Relaxed surfaces of Mo2B3 (Cmcm)

Miller indices refer to the conventional cell with roughly a = 3.2 Å, b = 19.1 Å, c = 3.1 Å. A slab's termination, or an adsorbate's site, needn't be the most stable one. Unless it was free, the lattice is the bulk crystal's, which may come from another functional.

A (131) slab (30 B and 20 Mo atoms), relaxed in r2SCAN:
50
Lattice="4.4261 0 0 0.9732 10.1123 0 0 0 23.9428" pbc="T T F"
B 3.043 1.814 7.368
B 2.969 8.885 7.47
B 1.859 5.988 7.612
B 1.834 7.663 7.634
B 1.971 0.457 7.659
Mo 0.808 2.368 7.696
B 0.736 4.726 7.944
Mo 5.157 9.69 7.892
Mo 4.064 6.847 8.035
Mo 2.957 4.083 8.141
B 0.869 0.976 9.369
B 0.796 8.141 9.521
B 4.127 5.269 9.648
Mo 3.033 1.632 9.651
Mo 2.99 8.993 9.856
Mo 1.878 6.11 10.022
Mo 0.826 3.354 10.13
B 5.192 9.829 10.093
B 4.095 6.963 10.236
B 3.031 3.982 10.353
B 3.107 0.284 11.474
B 3.009 7.441 11.583
Mo 0.895 0.932 11.679
B 1.956 4.567 11.743
Mo 5.211 8.307 11.918
Mo 4.174 5.39 12.025
B 3.003 9.129 12.2
Mo 3.092 2.653 12.263
B 1.951 6.256 12.36
B 0.88 3.3 12.468
B 1.929 9.715 13.589
B 0.864 6.734 13.707
Mo 3.16 0.231 13.813
B 4.193 3.867 13.85
Mo 3.081 7.587 13.921
Mo 1.969 4.704 14.087
Mo 0.953 1.953 14.292
B 0.833 8.428 14.295
B 4.163 5.556 14.422
B 3.118 2.608 14.573
Mo 2.002 9.614 15.802
Mo 0.896 6.85 15.908
B 4.223 8.97 15.999
Mo 4.228 4.007 16.051
Mo 3.178 1.217 16.247
B 2.015 3.128 16.284
B 3.125 6.034 16.309
B 3.1 7.709 16.331
B 1.99 4.812 16.473
B 0.943 1.771 16.575

A (170) slab (30 B and 20 Mo atoms), relaxed in r2SCAN:
50
Lattice="3.0662 0 0 0 14.6992 0 0 0 23.6557" pbc="T T F"
B 2.3 7.287 7.276
B 2.3 0.706 7.409
B 0.767 11.337 7.419
B 0.767 0.05 7.489
B 0.767 6.665 7.483
B 2.3 10.725 7.531
Mo 2.3 4.998 7.681
Mo 0.767 9.01 7.829
Mo 0.767 2.349 7.918
Mo 2.3 13.097 7.898
B 2.3 3.179 9.343
B 2.3 9.529 9.413
B 0.767 13.661 9.461
Mo 2.3 7.193 9.595
Mo 2.3 0.729 9.85
Mo 0.767 11.278 9.826
Mo 0.767 4.873 9.862
B 0.767 2.539 10.096
B 0.767 8.852 10.109
B 2.3 13.073 10.104
B 2.3 5.6 11.448
B 0.767 1.342 11.468
B 2.3 11.878 11.467
Mo 2.3 9.601 11.704
Mo 2.3 3.203 11.779
Mo 0.767 13.636 11.877
Mo 0.767 7.238 11.952
B 2.3 0.797 12.188
B 0.767 4.961 12.188
B 0.767 11.239 12.207
B 2.3 7.986 13.547
B 0.767 3.765 13.552
B 2.3 14.3 13.559
Mo 0.767 1.411 13.806
Mo 2.3 5.56 13.829
Mo 2.3 11.966 13.793
Mo 0.767 9.646 14.061
B 2.3 3.177 14.194
B 0.767 7.309 14.243
B 0.767 13.659 14.313
Mo 2.3 14.49 15.738
Mo 0.767 3.741 15.758
Mo 2.3 7.829 15.827
Mo 0.767 11.841 15.975
B 0.767 6.113 16.124
B 0.767 1.433 16.246
B 2.3 2.089 16.167
B 2.3 5.502 16.237
B 2.3 10.174 16.173
B 0.767 9.551 16.38

A (111) slab (30 B and 20 Mo atoms), relaxed in r2SCAN with the first 17 atoms held:
50
Lattice="4.4261 0 0 -1.151 9.6166 0 0 0 25.14" pbc="T T F"
B -0.353 6.706 11.055
Mo 1.86 7.581 11.156
B -0.353 8.482 11.26
B 0.798 2.521 11.683
Mo 3.011 3.098 11.75
Mo 0.798 4.994 11.969
B 3.011 5.571 12.036
B 3.011 9.226 12.459
Mo 1.949 0.511 12.564
B 4.162 1.386 12.665
B 1.949 6.451 13.251
Mo -0.264 7.326 13.352
B 1.949 8.228 13.457
B 3.1 2.266 13.88
Mo 0.887 2.843 13.947
Mo 3.1 4.739 14.166
B 0.887 5.316 14.233
B 0.708 3.04 7.297
Mo 2.905 3.653 7.552
B 2.9 6.014 7.644
Mo 0.663 5.336 7.747
B 4.073 1.772 7.771
B 4.096 0.132 8.134
Mo 1.839 1.058 8.326
B 1.809 7.003 8.609
B 1.793 8.728 8.896
Mo -0.44 7.814 9.019
B 2.96 2.726 9.511
Mo 0.713 3.42 9.595
Mo 2.925 5.18 9.813
B 0.743 5.883 9.855
B 0.754 9.452 10.251
Mo 4.123 0.753 10.419
B 1.88 1.625 10.453
Mo 4.256 0.256 14.696
B 0.879 8.989 14.666
B 2.007 1.149 14.865
B -0.236 6.201 15.425
Mo 1.995 7.112 15.449
B -0.244 8 15.623
Mo 3.197 2.635 16.077
B 0.983 2.048 16.345
Mo 0.963 4.465 16.296
B 3.163 4.954 16.735
Mo 0.942 9.588 16.788
B 4.281 0.906 17.012
B 3.147 8.88 17.355
Mo -0.171 6.88 17.456
B 2.051 6.01 17.564
B 2.034 7.678 17.776

A (101) slab (60 B and 40 Mo atoms), relaxed in r2SCAN with the first 30 atoms held:
100
Lattice="4.4261 0 0 0 19.1057 0 0 0 25.6363" pbc="T T F"
B 0.442 0.438 11.713
Mo 2.655 1.346 11.713
B 0.442 2.227 11.713
B 2.655 7.326 11.713
Mo 0.442 8.207 11.713
B 2.655 9.114 11.713
B 2.655 12.794 11.713
Mo 0.442 13.375 11.713
Mo 2.655 15.284 11.713
B 0.442 15.864 11.713
B 1.504 3.241 12.818
Mo 3.717 3.822 12.818
Mo 1.504 5.731 12.818
B 3.717 6.312 12.818
B 3.717 9.991 12.818
Mo 1.504 10.899 12.818
B 3.717 11.78 12.818
B 1.504 16.879 12.818
Mo 3.717 17.76 12.818
B 1.504 18.667 12.818
B 2.566 0.438 13.924
Mo 0.353 1.346 13.924
B 2.566 2.227 13.924
B 0.353 7.326 13.924
Mo 2.566 8.207 13.924
B 0.353 9.114 13.924
B 0.353 12.794 13.924
Mo 2.566 13.375 13.924
Mo 0.353 15.284 13.924
B 2.566 15.864 13.924
B 2.739 7.404 7.358
B 2.726 9.08 7.353
Mo 0.522 8.239 7.579
B 3.845 10.225 7.893
B 3.847 6.232 7.985
B 1.601 3.31 8.431
Mo 1.65 5.71 8.431
B 3.833 11.805 8.441
B 1.617 16.892 8.469
B 1.59 18.575 8.457
Mo 3.848 3.971 8.576
Mo 1.64 10.843 8.56
Mo 3.82 17.736 8.675
B 2.721 15.72 9.102
B 2.713 0.474 9.307
B 2.702 2.219 9.282
B 0.538 12.848 9.252
B 0.455 7.327 9.52
B 0.456 9.134 9.533
Mo 0.537 1.35 9.568
Mo 2.69 8.226 9.609
Mo 2.753 13.405 9.574
Mo 0.519 15.249 9.561
B 3.774 3.173 10.604
Mo 3.798 5.665 10.577
B 1.59 6.337 10.567
B 1.585 10.009 10.597
B 1.562 11.794 10.61
B 3.763 16.879 10.635
B 3.758 18.694 10.613
Mo 1.591 3.868 10.664
Mo 3.815 10.889 10.671
Mo 1.564 17.785 10.692
Mo 3.635 5.691 14.971
B 1.451 6.365 15.028
B 1.465 9.964 15.036
Mo 3.69 10.895 14.978
B 1.441 11.763 15.042
B 3.636 16.884 15.046
Mo 1.437 17.753 15.025
B 3.643 18.661 15.044
B 3.629 3.232 15.074
Mo 1.42 3.882 15.058
Mo 2.517 1.327 16.045
B 0.328 0.409 16.135
B 0.318 2.224 16.114
Mo 0.264 8.207 16.07
B 2.521 12.746 16.105
Mo 0.275 13.449 16.104
Mo 2.488 15.214 16.091
B 0.306 15.93 16.132
B 2.515 7.338 16.348
B 2.497 9.086 16.303
Mo 1.369 5.594 17.063
Mo 1.402 10.957 17.09
Mo 3.571 3.854 17.212
B 3.617 6.251 17.202
B 3.655 10.009 17.174
Mo 3.555 17.748 17.179
B 1.378 18.626 17.433
B 1.383 16.885 17.492
B 1.371 3.387 17.733
B 3.636 11.603 17.713
Mo 0.27 1.36 18.075
Mo 2.47 13.441 18.161
Mo 0.231 15.135 18.16
B 2.501 0.517 18.289
B 2.476 2.195 18.294
B 0.273 12.802 18.34
B 2.47 15.793 18.343
